Relaxed structures from a DFT study of the reaction PCl3(g) → PCl2* + Cl* (dissociative adsorption; the two halves go to opposite ends of two neighbouring dimers) at whichever two nearby dimer atoms give the lowest path (bare Si and bare Si) on clean Si(001)-2×1

They can include metastable forms and reference structures, such as a clean host or a free molecule. Learned potentials proposed many of the starting structures, and made any amorphous part.

A slab (Cl3H32PSi112), relaxed in r2SCAN+rVV10 with the first 64 atoms held:
148
Lattice="15.3748 0 0 0 15.3748 0 0 0 27.5" pbc="T T F"
H 1.922 0.789 6
H 5.766 0.789 6
H 9.609 0.789 6
H 13.453 0.789 6
H 1.922 3.055 6
H 5.766 3.055 6
H 9.609 3.055 6
H 13.453 3.055 6
H 1.922 4.633 6
H 5.766 4.633 6
H 9.609 4.633 6
H 13.453 4.633 6
H 1.922 6.899 6
H 5.766 6.899 6
H 9.609 6.899 6
H 13.453 6.899 6
H 1.922 8.476 6
H 5.766 8.476 6
H 9.609 8.476 6
H 13.453 8.476 6
H 1.922 10.742 6
H 5.766 10.742 6
H 9.609 10.742 6
H 13.453 10.742 6
H 1.922 12.32 6
H 5.766 12.32 6
H 9.609 12.32 6
H 13.453 12.32 6
H 1.922 14.586 6
H 5.766 14.586 6
H 9.609 14.586 6
H 13.453 14.586 6
Si 1.922 1.922 6.968
Si 5.766 1.922 6.968
Si 9.609 1.922 6.968
Si 13.453 1.922 6.968
Si 1.922 5.766 6.968
Si 5.766 5.766 6.968
Si 9.609 5.766 6.968
Si 13.453 5.766 6.968
Si 1.922 9.609 6.968
Si 5.766 9.609 6.968
Si 9.609 9.609 6.968
Si 13.453 9.609 6.968
Si 1.922 13.453 6.968
Si 5.766 13.453 6.968
Si 9.609 13.453 6.968
Si 13.453 13.453 6.968
Si 0 1.922 8.327
Si 3.844 1.922 8.327
Si 7.687 1.922 8.327
Si 11.531 1.922 8.327
Si 0 5.766 8.327
Si 3.844 5.766 8.327
Si 7.687 5.766 8.327
Si 11.531 5.766 8.327
Si 0 9.609 8.327
Si 3.844 9.609 8.327
Si 7.687 9.609 8.327
Si 11.531 9.609 8.327
Si 0 13.453 8.327
Si 3.844 13.453 8.327
Si 7.687 13.453 8.327
Si 11.531 13.453 8.327
Si 3.862 -0.001 9.686
Si 7.628 -0.001 9.685
Si 11.547 0.001 9.684
Si 15.309 0 9.683
Si 3.909 3.844 9.681
Si 7.672 3.844 9.683
Si 11.597 3.844 9.679
Si 15.36 3.844 9.684
Si 3.861 7.688 9.686
Si 7.628 7.689 9.686
Si 11.544 7.687 9.686
Si 15.308 7.688 9.683
Si 3.908 11.531 9.683
Si 7.67 11.531 9.684
Si 11.593 11.531 9.68
Si 15.357 11.531 9.685
Si 1.891 -0.001 10.94
Si 1.955 3.844 10.939
Si 9.642 3.844 10.933
Si 1.889 7.688 10.94
Si 1.953 11.531 10.94
Si 9.638 11.53 10.938
Si 9.584 15.372 10.947
Si 9.581 7.692 10.951
Si 13.422 -0.001 11.142
Si 5.795 3.844 11.139
Si 13.484 3.844 11.138
Si 5.739 7.69 11.144
Si 13.42 7.688 11.142
Si 5.793 11.531 11.144
Si 13.479 11.531 11.139
Si 5.74 15.372 11.143
Si 1.924 1.921 12.266
Si 9.617 1.927 12.263
Si 1.922 5.766 12.266
Si 9.616 5.76 12.263
Si 1.916 9.609 12.267
Si 9.606 9.616 12.272
Si 9.612 13.449 12.265
Si 1.919 13.453 12.269
Si 5.767 1.922 12.548
Si 13.454 1.925 12.547
Si 5.766 5.765 12.547
Si 13.452 5.763 12.547
Si 13.435 9.612 12.549
Si 13.438 13.45 12.548
Si 5.766 9.612 12.557
Si 5.768 13.45 12.556
Si 0.107 1.815 13.8
Si 7.798 1.822 13.793
Si 3.74 2.027 13.801
Si 11.429 2.037 13.8
Si 3.739 5.659 13.802
Si 11.427 5.653 13.801
Si 0.105 5.869 13.801
Si 7.796 5.866 13.793
Si 0.092 9.496 13.794
Si 7.81 9.515 13.787
Si 3.733 9.714 13.803
Si 11.411 9.739 13.812
Si 3.735 13.342 13.806
Si 11.413 13.325 13.81
Si 0.094 13.562 13.796
Si 7.818 13.554 13.776
Si 2.853 -0.001 14.536
Si 0.997 3.842 14.536
Si 8.684 3.844 14.538
Si 2.849 7.685 14.536
Si 10.557 7.693 14.514
Si 0.964 11.528 14.524
Si 10.556 15.372 14.507
Si 8.562 11.537 14.774
Si 8.344 0.003 15.219
Si 8.342 7.684 15.218
Si 0.628 -0.001 15.256
Si 3.22 3.842 15.26
Si 10.905 3.845 15.266
Si 0.623 7.686 15.256
Si 3.181 11.526 15.252
Si 10.927 11.533 15.334
P 7.44 11.6 16.846
Cl 6.112 13.099 17.045
Cl 6.326 9.974 17.257
Cl 8.625 11.794 18.461

A slab (Cl3H32PSi112), relaxed in r2SCAN+rVV10 with the first 64 atoms held:
148
Lattice="15.3748 0 0 0 15.3748 0 0 0 27.5" pbc="T T F"
H 1.922 0.789 6
H 5.766 0.789 6
H 9.609 0.789 6
H 13.453 0.789 6
H 1.922 3.055 6
H 5.766 3.055 6
H 9.609 3.055 6
H 13.453 3.055 6
H 1.922 4.633 6
H 5.766 4.633 6
H 9.609 4.633 6
H 13.453 4.633 6
H 1.922 6.899 6
H 5.766 6.899 6
H 9.609 6.899 6
H 13.453 6.899 6
H 1.922 8.476 6
H 5.766 8.476 6
H 9.609 8.476 6
H 13.453 8.476 6
H 1.922 10.742 6
H 5.766 10.742 6
H 9.609 10.742 6
H 13.453 10.742 6
H 1.922 12.32 6
H 5.766 12.32 6
H 9.609 12.32 6
H 13.453 12.32 6
H 1.922 14.586 6
H 5.766 14.586 6
H 9.609 14.586 6
H 13.453 14.586 6
Si 1.922 1.922 6.968
Si 5.766 1.922 6.968
Si 9.609 1.922 6.968
Si 13.453 1.922 6.968
Si 1.922 5.766 6.968
Si 5.766 5.766 6.968
Si 9.609 5.766 6.968
Si 13.453 5.766 6.968
Si 1.922 9.609 6.968
Si 5.766 9.609 6.968
Si 9.609 9.609 6.968
Si 13.453 9.609 6.968
Si 1.922 13.453 6.968
Si 5.766 13.453 6.968
Si 9.609 13.453 6.968
Si 13.453 13.453 6.968
Si 0 1.922 8.327
Si 3.844 1.922 8.327
Si 7.687 1.922 8.327
Si 11.531 1.922 8.327
Si 0 5.766 8.327
Si 3.844 5.766 8.327
Si 7.687 5.766 8.327
Si 11.531 5.766 8.327
Si 0 9.609 8.327
Si 3.844 9.609 8.327
Si 7.687 9.609 8.327
Si 11.531 9.609 8.327
Si 0 13.453 8.327
Si 3.844 13.453 8.327
Si 7.687 13.453 8.327
Si 11.531 13.453 8.327
Si 3.857 0 9.684
Si 7.623 0 9.681
Si 11.546 0 9.688
Si 15.308 0 9.683
Si 3.905 3.844 9.681
Si 7.673 3.844 9.685
Si 11.596 3.844 9.685
Si 15.355 3.842 9.684
Si 3.858 7.687 9.684
Si 7.625 7.688 9.68
Si 11.552 7.686 9.685
Si 15.31 7.688 9.681
Si 3.906 11.531 9.681
Si 7.673 11.531 9.685
Si 11.6 11.531 9.682
Si 15.36 11.531 9.686
Si 1.888 -0.001 10.94
Si 1.948 3.839 10.937
Si 9.641 3.845 10.944
Si 1.889 7.689 10.939
Si 9.582 7.683 10.935
Si 1.953 11.529 10.944
Si 9.645 11.53 10.939
Si 9.575 15.372 10.943
Si 5.735 0 11.139
Si 13.423 0 11.147
Si 5.793 3.846 11.137
Si 13.482 3.842 11.146
Si 5.737 7.69 11.137
Si 13.427 7.687 11.144
Si 5.793 11.532 11.137
Si 13.485 11.533 11.145
Si 1.922 1.919 12.267
Si 9.604 1.922 12.269
Si 1.916 5.762 12.255
Si 9.605 5.77 12.275
Si 1.928 9.608 12.273
Si 9.617 9.602 12.258
Si 9.607 13.449 12.273
Si 1.922 13.453 12.267
Si 5.762 1.924 12.544
Si 5.76 5.769 12.543
Si 5.762 9.611 12.544
Si 5.762 13.453 12.545
Si 13.453 1.922 12.559
Si 13.462 5.765 12.554
Si 13.464 9.61 12.553
Si 13.451 13.453 12.557
Si 0.111 1.815 13.808
Si 7.786 1.816 13.802
Si 3.739 2.035 13.801
Si 11.419 2.026 13.806
Si 3.726 5.665 13.776
Si 11.431 5.655 13.802
Si 0.116 5.877 13.808
Si 7.78 5.869 13.806
Si 0.116 9.493 13.811
Si 7.796 9.513 13.777
Si 3.742 9.719 13.807
Si 11.432 9.729 13.797
Si 3.737 13.349 13.801
Si 11.421 13.346 13.812
Si 0.108 13.56 13.804
Si 7.785 13.558 13.805
Si 2.862 0.005 14.539
Si 10.524 -0.001 14.54
Si 1.006 3.846 14.532
Si 8.668 3.844 14.54
Si 10.573 7.694 14.529
Si 0.994 11.529 14.531
Si 8.669 11.531 14.544
Si 2.874 7.692 14.56
Si 8.334 7.703 15.217
Si 0.638 -0.001 15.262
Si 8.298 0.001 15.261
Si 10.893 3.844 15.261
Si 3.23 3.857 15.254
Si 0.638 7.684 15.285
Si 3.215 11.534 15.257
Si 10.897 11.53 15.272
Cl 5.14 7.122 16.788
Cl 6.267 10.102 17.063
P 6.572 8.211 17.851
Cl 5.528 8.437 19.64

A slab (Cl3H32PSi112), relaxed in r2SCAN+rVV10 with the first 64 atoms held:
148
Lattice="15.3748 0 0 0 15.3748 0 0 0 27.5" pbc="T T F"
H 1.922 0.789 6
H 5.766 0.789 6
H 9.609 0.789 6
H 13.453 0.789 6
H 1.922 3.055 6
H 5.766 3.055 6
H 9.609 3.055 6
H 13.453 3.055 6
H 1.922 4.633 6
H 5.766 4.633 6
H 9.609 4.633 6
H 13.453 4.633 6
H 1.922 6.899 6
H 5.766 6.899 6
H 9.609 6.899 6
H 13.453 6.899 6
H 1.922 8.476 6
H 5.766 8.476 6
H 9.609 8.476 6
H 13.453 8.476 6
H 1.922 10.742 6
H 5.766 10.742 6
H 9.609 10.742 6
H 13.453 10.742 6
H 1.922 12.32 6
H 5.766 12.32 6
H 9.609 12.32 6
H 13.453 12.32 6
H 1.922 14.586 6
H 5.766 14.586 6
H 9.609 14.586 6
H 13.453 14.586 6
Si 1.922 1.922 6.968
Si 5.766 1.922 6.968
Si 9.609 1.922 6.968
Si 13.453 1.922 6.968
Si 1.922 5.766 6.968
Si 5.766 5.766 6.968
Si 9.609 5.766 6.968
Si 13.453 5.766 6.968
Si 1.922 9.609 6.968
Si 5.766 9.609 6.968
Si 9.609 9.609 6.968
Si 13.453 9.609 6.968
Si 1.922 13.453 6.968
Si 5.766 13.453 6.968
Si 9.609 13.453 6.968
Si 13.453 13.453 6.968
Si 0 1.922 8.327
Si 3.844 1.922 8.327
Si 7.687 1.922 8.327
Si 11.531 1.922 8.327
Si 0 5.766 8.327
Si 3.844 5.766 8.327
Si 7.687 5.766 8.327
Si 11.531 5.766 8.327
Si 0 9.609 8.327
Si 3.844 9.609 8.327
Si 7.687 9.609 8.327
Si 11.531 9.609 8.327
Si 0 13.453 8.327
Si 3.844 13.453 8.327
Si 7.687 13.453 8.327
Si 11.531 13.453 8.327
Si 3.86 0 9.687
Si 7.623 -0.001 9.685
Si 15.308 0 9.682
Si 3.907 3.843 9.682
Si 7.671 3.845 9.687
Si 11.594 3.845 9.683
Si 15.359 3.843 9.684
Si 3.859 7.687 9.684
Si 7.626 7.687 9.683
Si 11.551 7.685 9.682
Si 15.311 7.687 9.679
Si 3.907 11.533 9.68
Si 7.672 11.531 9.687
Si 11.597 11.532 9.681
Si 15.359 11.533 9.681
Si 11.543 15.373 9.689
Si 1.888 0.001 10.94
Si 1.952 3.844 10.94
Si 9.64 3.845 10.946
Si 1.889 7.689 10.938
Si 9.584 7.682 10.937
Si 1.951 11.537 10.936
Si 9.644 11.529 10.941
Si 9.574 15.366 10.95
Si 13.423 -0.001 11.142
Si 5.792 3.844 11.144
Si 13.483 3.841 11.139
Si 5.737 7.687 11.14
Si 13.427 7.687 11.139
Si 5.791 11.534 11.14
Si 13.484 11.536 11.137
Si 5.737 15.372 11.147
Si 1.923 1.923 12.267
Si 9.606 1.921 12.269
Si 1.922 5.767 12.266
Si 9.606 5.771 12.279
Si 1.919 9.615 12.258
Si 9.62 9.6 12.258
Si 9.603 13.441 12.284
Si 1.921 13.455 12.268
Si 13.461 5.764 12.543
Si 5.754 9.611 12.543
Si 13.461 9.614 12.541
Si 5.764 1.922 12.554
Si 13.453 1.921 12.55
Si 5.758 5.767 12.551
Si 5.765 13.45 12.559
Si 13.45 13.452 12.55
Si 0.106 1.814 13.801
Si 7.793 1.814 13.808
Si 3.734 2.029 13.808
Si 11.424 2.026 13.799
Si 3.731 5.663 13.806
Si 11.44 5.653 13.798
Si 0.108 5.875 13.801
Si 7.78 5.861 13.813
Si 0.109 9.504 13.797
Si 7.795 9.525 13.763
Si 3.726 9.72 13.793
Si 11.442 9.74 13.794
Si 3.734 13.344 13.808
Si 11.427 13.335 13.81
Si 7.791 13.546 13.824
Si 0.104 13.561 13.802
Si 2.848 -0.001 14.543
Si 0.991 3.845 14.534
Si 8.681 3.839 14.55
Si 2.844 7.692 14.538
Si 10.603 7.7 14.518
Si 0.992 11.533 14.535
Si 10.544 15.366 14.534
Si 8.664 11.519 14.601
Si 8.357 7.715 15.186
Si 0.622 0 15.263
Si 3.213 3.847 15.264
Si 10.909 3.842 15.261
Si 0.619 7.691 15.265
Si 3.216 11.526 15.264
Si 10.927 11.528 15.292
Si 8.323 15.373 15.26
Cl 5.34 8.311 16.719
Cl 7.67 10.423 17.411
P 7.092 8.461 17.839
Cl 6.194 8.822 19.707

A slab (Cl3H32PSi112), relaxed in r2SCAN+rVV10 with the first 64 atoms held:
148
Lattice="15.3748 0 0 0 15.3748 0 0 0 27.5" pbc="T T F"
H 1.922 0.789 6
H 5.766 0.789 6
H 9.609 0.789 6
H 13.453 0.789 6
H 1.922 3.055 6
H 5.766 3.055 6
H 9.609 3.055 6
H 13.453 3.055 6
H 1.922 4.633 6
H 5.766 4.633 6
H 9.609 4.633 6
H 13.453 4.633 6
H 1.922 6.899 6
H 5.766 6.899 6
H 9.609 6.899 6
H 13.453 6.899 6
H 1.922 8.476 6
H 5.766 8.476 6
H 9.609 8.476 6
H 13.453 8.476 6
H 1.922 10.742 6
H 5.766 10.742 6
H 9.609 10.742 6
H 13.453 10.742 6
H 1.922 12.32 6
H 5.766 12.32 6
H 9.609 12.32 6
H 13.453 12.32 6
H 1.922 14.586 6
H 5.766 14.586 6
H 9.609 14.586 6
H 13.453 14.586 6
Si 1.922 1.922 6.968
Si 5.766 1.922 6.968
Si 9.609 1.922 6.968
Si 13.453 1.922 6.968
Si 1.922 5.766 6.968
Si 5.766 5.766 6.968
Si 9.609 5.766 6.968
Si 13.453 5.766 6.968
Si 1.922 9.609 6.968
Si 5.766 9.609 6.968
Si 9.609 9.609 6.968
Si 13.453 9.609 6.968
Si 1.922 13.453 6.968
Si 5.766 13.453 6.968
Si 9.609 13.453 6.968
Si 13.453 13.453 6.968
Si 0 1.922 8.327
Si 3.844 1.922 8.327
Si 7.687 1.922 8.327
Si 11.531 1.922 8.327
Si 0 5.766 8.327
Si 3.844 5.766 8.327
Si 7.687 5.766 8.327
Si 11.531 5.766 8.327
Si 0 9.609 8.327
Si 3.844 9.609 8.327
Si 7.687 9.609 8.327
Si 11.531 9.609 8.327
Si 0 13.453 8.327
Si 3.844 13.453 8.327
Si 7.687 13.453 8.327
Si 11.531 13.453 8.327
Si 3.878 -0.001 9.693
Si 7.654 0.001 9.697
Si 11.575 0 9.677
Si 15.327 0 9.678
Si 3.887 3.842 9.67
Si 7.652 3.843 9.677
Si 11.568 3.843 9.695
Si 15.344 3.841 9.691
Si 3.876 7.687 9.691
Si 7.64 7.689 9.686
Si 11.569 7.687 9.673
Si 15.331 7.688 9.676
Si 3.888 11.533 9.671
Si 7.652 11.531 9.676
Si 11.568 11.531 9.695
Si 15.342 11.532 9.692
Si 1.903 0 10.942
Si 1.941 3.843 10.941
Si 1.904 7.687 10.945
Si 9.613 7.69 10.928
Si 1.941 11.531 10.94
Si 9.63 0.004 10.95
Si 9.601 3.849 10.955
Si 9.6 11.528 10.955
Si 13.448 0.002 11.136
Si 5.766 3.836 11.114
Si 13.448 7.687 11.124
Si 5.767 11.538 11.115
Si 5.764 -0.001 11.155
Si 13.459 3.836 11.153
Si 5.757 7.686 11.154
Si 13.457 11.535 11.156
Si 1.92 1.922 12.269
Si 9.611 1.927 12.284
Si 1.927 5.764 12.271
Si 9.574 5.781 12.258
Si 1.927 9.61 12.27
Si 9.579 9.598 12.264
Si 1.92 13.452 12.268
Si 9.606 13.455 12.28
Si 5.762 1.933 12.545
Si 5.768 5.737 12.531
Si 13.474 5.773 12.539
Si 5.766 9.635 12.531
Si 13.472 9.597 12.545
Si 5.761 13.44 12.547
Si 13.448 1.913 12.565
Si 13.45 13.464 12.561
Si 11.425 5.785 13.747
Si 0.107 1.807 13.809
Si 11.421 1.814 13.832
Si 3.737 2.035 13.802
Si 7.784 2.037 13.802
Si 3.755 5.636 13.789
Si 7.788 5.67 13.778
Si 0.116 5.871 13.811
Si 0.118 9.499 13.81
Si 11.428 9.575 13.769
Si 3.753 9.74 13.79
Si 7.786 9.686 13.776
Si 3.736 13.34 13.802
Si 7.783 13.344 13.808
Si 0.107 13.566 13.807
Si 11.421 13.573 13.82
Si 2.864 0.001 14.534
Si 8.654 0.004 14.542
Si 0.989 3.837 14.543
Si 2.923 7.687 14.499
Si 0.989 11.536 14.542
Si 10.492 11.565 14.546
Si 10.485 3.819 14.578
Si 8.282 7.678 14.902
Si 10.683 7.671 14.939
Si 0.716 7.686 15.228
Si 8.279 11.509 15.24
Si 0.642 -0.001 15.267
Si 10.877 0.001 15.273
Si 3.214 3.843 15.267
Si 8.255 3.855 15.263
Si 3.214 11.533 15.268
Cl 7.589 7.691 16.866
Cl 13.345 7.669 16.863
P 11.281 7.692 17.156
Cl 10.89 5.695 17.555

A slab (Cl3H32PSi112), relaxed in r2SCAN+rVV10 with the first 64 atoms held:
148
Lattice="15.3748 0 0 0 15.3748 0 0 0 27.5" pbc="T T F"
H 1.922 0.789 6
H 5.766 0.789 6
H 9.609 0.789 6
H 13.453 0.789 6
H 1.922 3.055 6
H 5.766 3.055 6
H 9.609 3.055 6
H 13.453 3.055 6
H 1.922 4.633 6
H 5.766 4.633 6
H 9.609 4.633 6
H 13.453 4.633 6
H 1.922 6.899 6
H 5.766 6.899 6
H 9.609 6.899 6
H 13.453 6.899 6
H 1.922 8.476 6
H 5.766 8.476 6
H 9.609 8.476 6
H 13.453 8.476 6
H 1.922 10.742 6
H 5.766 10.742 6
H 9.609 10.742 6
H 13.453 10.742 6
H 1.922 12.32 6
H 5.766 12.32 6
H 9.609 12.32 6
H 13.453 12.32 6
H 1.922 14.586 6
H 5.766 14.586 6
H 9.609 14.586 6
H 13.453 14.586 6
Si 1.922 1.922 6.968
Si 5.766 1.922 6.968
Si 9.609 1.922 6.968
Si 13.453 1.922 6.968
Si 1.922 5.766 6.968
Si 5.766 5.766 6.968
Si 9.609 5.766 6.968
Si 13.453 5.766 6.968
Si 1.922 9.609 6.968
Si 5.766 9.609 6.968
Si 9.609 9.609 6.968
Si 13.453 9.609 6.968
Si 1.922 13.453 6.968
Si 5.766 13.453 6.968
Si 9.609 13.453 6.968
Si 13.453 13.453 6.968
Si 0 1.922 8.327
Si 3.844 1.922 8.327
Si 7.687 1.922 8.327
Si 11.531 1.922 8.327
Si 0 5.766 8.327
Si 3.844 5.766 8.327
Si 7.687 5.766 8.327
Si 11.531 5.766 8.327
Si 0 9.609 8.327
Si 3.844 9.609 8.327
Si 7.687 9.609 8.327
Si 11.531 9.609 8.327
Si 0 13.453 8.327
Si 3.844 13.453 8.327
Si 7.687 13.453 8.327
Si 11.531 13.453 8.327
Si 3.86 0 9.688
Si 7.621 0.001 9.682
Si 11.544 0.001 9.686
Si 15.31 0.001 9.681
Si 3.899 3.839 9.675
Si 7.671 3.84 9.682
Si 11.59 3.844 9.687
Si 15.354 3.844 9.685
Si 3.857 7.688 9.684
Si 7.631 7.689 9.679
Si 11.563 7.688 9.678
Si 15.315 7.688 9.685
Si 3.902 11.534 9.677
Si 7.679 11.531 9.688
Si 11.589 11.529 9.691
Si 15.354 11.53 9.687
Si 1.888 -0.001 10.942
Si 9.573 0.003 10.941
Si 1.949 3.843 10.938
Si 9.632 3.84 10.949
Si 1.893 7.687 10.949
Si 9.595 7.693 10.923
Si 1.951 11.531 10.939
Si 9.638 11.521 10.968
Si 5.738 0 11.147
Si 13.424 0.002 11.141
Si 5.787 3.825 11.121
Si 13.479 3.85 11.147
Si 5.741 7.688 11.13
Si 13.433 7.69 11.148
Si 5.791 11.547 11.125
Si 13.478 11.524 11.151
Si 9.641 5.778 12.24
Si 1.92 1.923 12.266
Si 9.608 1.919 12.282
Si 1.925 5.761 12.272
Si 1.93 9.613 12.273
Si 9.657 9.586 12.282
Si 1.921 13.452 12.268
Si 9.604 13.46 12.274
Si 5.744 5.746 12.508
Si 5.751 9.627 12.516
Si 13.458 13.455 12.547
Si 5.765 1.92 12.558
Si 13.456 1.924 12.55
Si 13.452 5.771 12.56
Si 13.453 9.605 12.572
Si 5.767 13.455 12.558
Si 7.782 5.776 13.714
Si 7.783 9.591 13.741
Si 0.108 1.816 13.804
Si 7.791 1.799 13.826
Si 3.732 2.029 13.805
Si 11.433 2.031 13.812
Si 3.748 5.636 13.794
Si 11.404 5.71 13.781
Si 0.111 5.869 13.809
Si 0.117 9.507 13.81
Si 3.753 9.741 13.797
Si 11.426 9.669 13.84
Si 3.734 13.349 13.806
Si 11.429 13.367 13.795
Si 0.107 13.559 13.806
Si 7.794 13.576 13.82
Si 2.841 0.001 14.537
Si 0.995 3.842 14.544
Si 8.725 3.805 14.534
Si 2.914 7.689 14.499
Si 0.998 11.535 14.546
Si 8.728 11.571 14.542
Si 10.546 0.01 14.553
Si 8.425 7.674 14.942
Si 10.821 7.671 14.959
Si 10.935 3.873 15.234
Si 0.712 7.687 15.22
Si 10.934 11.543 15.233
Si 0.618 0.001 15.266
Si 8.32 -0.001 15.287
Si 3.223 3.839 15.273
Si 3.226 11.539 15.275
Cl 13.382 7.249 16.927
Cl 7.623 7.631 16.861
P 11.307 7.239 17.162
Cl 10.963 9.106 17.986

A slab (Cl3H32PSi112), relaxed in r2SCAN+rVV10 with the first 64 atoms held:
148
Lattice="15.3748 0 0 0 15.3748 0 0 0 27.5" pbc="T T F"
H 1.922 0.789 6
H 5.766 0.789 6
H 9.609 0.789 6
H 13.453 0.789 6
H 1.922 3.055 6
H 5.766 3.055 6
H 9.609 3.055 6
H 13.453 3.055 6
H 1.922 4.633 6
H 5.766 4.633 6
H 9.609 4.633 6
H 13.453 4.633 6
H 1.922 6.899 6
H 5.766 6.899 6
H 9.609 6.899 6
H 13.453 6.899 6
H 1.922 8.476 6
H 5.766 8.476 6
H 9.609 8.476 6
H 13.453 8.476 6
H 1.922 10.742 6
H 5.766 10.742 6
H 9.609 10.742 6
H 13.453 10.742 6
H 1.922 12.32 6
H 5.766 12.32 6
H 9.609 12.32 6
H 13.453 12.32 6
H 1.922 14.586 6
H 5.766 14.586 6
H 9.609 14.586 6
H 13.453 14.586 6
Si 1.922 1.922 6.968
Si 5.766 1.922 6.968
Si 9.609 1.922 6.968
Si 13.453 1.922 6.968
Si 1.922 5.766 6.968
Si 5.766 5.766 6.968
Si 9.609 5.766 6.968
Si 13.453 5.766 6.968
Si 1.922 9.609 6.968
Si 5.766 9.609 6.968
Si 9.609 9.609 6.968
Si 13.453 9.609 6.968
Si 1.922 13.453 6.968
Si 5.766 13.453 6.968
Si 9.609 13.453 6.968
Si 13.453 13.453 6.968
Si 0 1.922 8.327
Si 3.844 1.922 8.327
Si 7.687 1.922 8.327
Si 11.531 1.922 8.327
Si 0 5.766 8.327
Si 3.844 5.766 8.327
Si 7.687 5.766 8.327
Si 11.531 5.766 8.327
Si 0 9.609 8.327
Si 3.844 9.609 8.327
Si 7.687 9.609 8.327
Si 11.531 9.609 8.327
Si 0 13.453 8.327
Si 3.844 13.453 8.327
Si 7.687 13.453 8.327
Si 11.531 13.453 8.327
Si 3.857 0 9.685
Si 7.618 0 9.679
Si 11.544 0 9.685
Si 15.31 0 9.681
Si 3.904 3.842 9.68
Si 7.674 3.843 9.687
Si 11.588 3.845 9.69
Si 15.357 3.843 9.685
Si 3.857 7.687 9.685
Si 7.63 7.687 9.678
Si 11.563 7.687 9.677
Si 15.315 7.687 9.684
Si 3.904 11.532 9.68
Si 7.674 11.532 9.687
Si 11.588 11.53 9.69
Si 15.357 11.532 9.685
Si 1.887 0 10.942
Si 9.57 0 10.934
Si 1.951 3.845 10.94
Si 1.892 7.687 10.948
Si 9.594 7.687 10.92
Si 1.951 11.53 10.94
Si 9.634 3.849 10.962
Si 9.634 11.526 10.962
Si 5.733 0 11.141
Si 13.424 0 11.14
Si 5.793 3.835 11.133
Si 13.481 3.845 11.144
Si 5.741 7.687 11.131
Si 13.434 7.687 11.146
Si 5.793 11.539 11.133
Si 13.481 11.529 11.144
Si 1.92 1.923 12.267
Si 9.6 1.913 12.273
Si 1.925 5.763 12.274
Si 9.647 5.788 12.264
Si 1.925 9.612 12.273
Si 9.647 9.586 12.264
Si 1.92 13.452 12.267
Si 9.6 13.462 12.275
Si 13.456 1.92 12.549
Si 5.754 5.761 12.529
Si 5.753 9.613 12.529
Si 13.456 13.454 12.549
Si 5.761 1.919 12.553
Si 13.461 5.763 12.556
Si 13.461 9.612 12.556
Si 5.761 13.456 12.552
Si 0.108 1.816 13.806
Si 7.784 1.79 13.813
Si 3.733 2.031 13.804
Si 11.425 2.011 13.798
Si 3.745 5.648 13.802
Si 11.427 5.699 13.794
Si 7.795 5.802 13.751
Si 0.11 5.871 13.812
Si 0.111 9.502 13.813
Si 7.794 9.572 13.75
Si 3.744 9.729 13.802
Si 11.427 9.675 13.793
Si 3.734 13.346 13.805
Si 11.426 13.364 13.799
Si 0.108 13.557 13.806
Si 7.783 13.584 13.814
Si 2.849 0.001 14.537
Si 0.993 3.844 14.546
Si 8.71 3.8 14.514
Si 2.879 7.688 14.518
Si 0.994 11.529 14.546
Si 8.709 11.574 14.515
Si 10.529 0 14.555
Si 8.505 7.687 14.988
Si 10.921 7.687 14.961
Si 10.908 3.848 15.205
Si 10.907 11.526 15.204
Si 0.626 -0.001 15.263
Si 8.301 0 15.293
Si 3.221 3.842 15.271
Si 0.668 7.687 15.251
Si 3.222 11.535 15.272
Cl 7.748 7.687 16.924
Cl 13.059 6.097 17.013
Cl 13.058 9.279 17.014
P 11.733 7.687 17.162
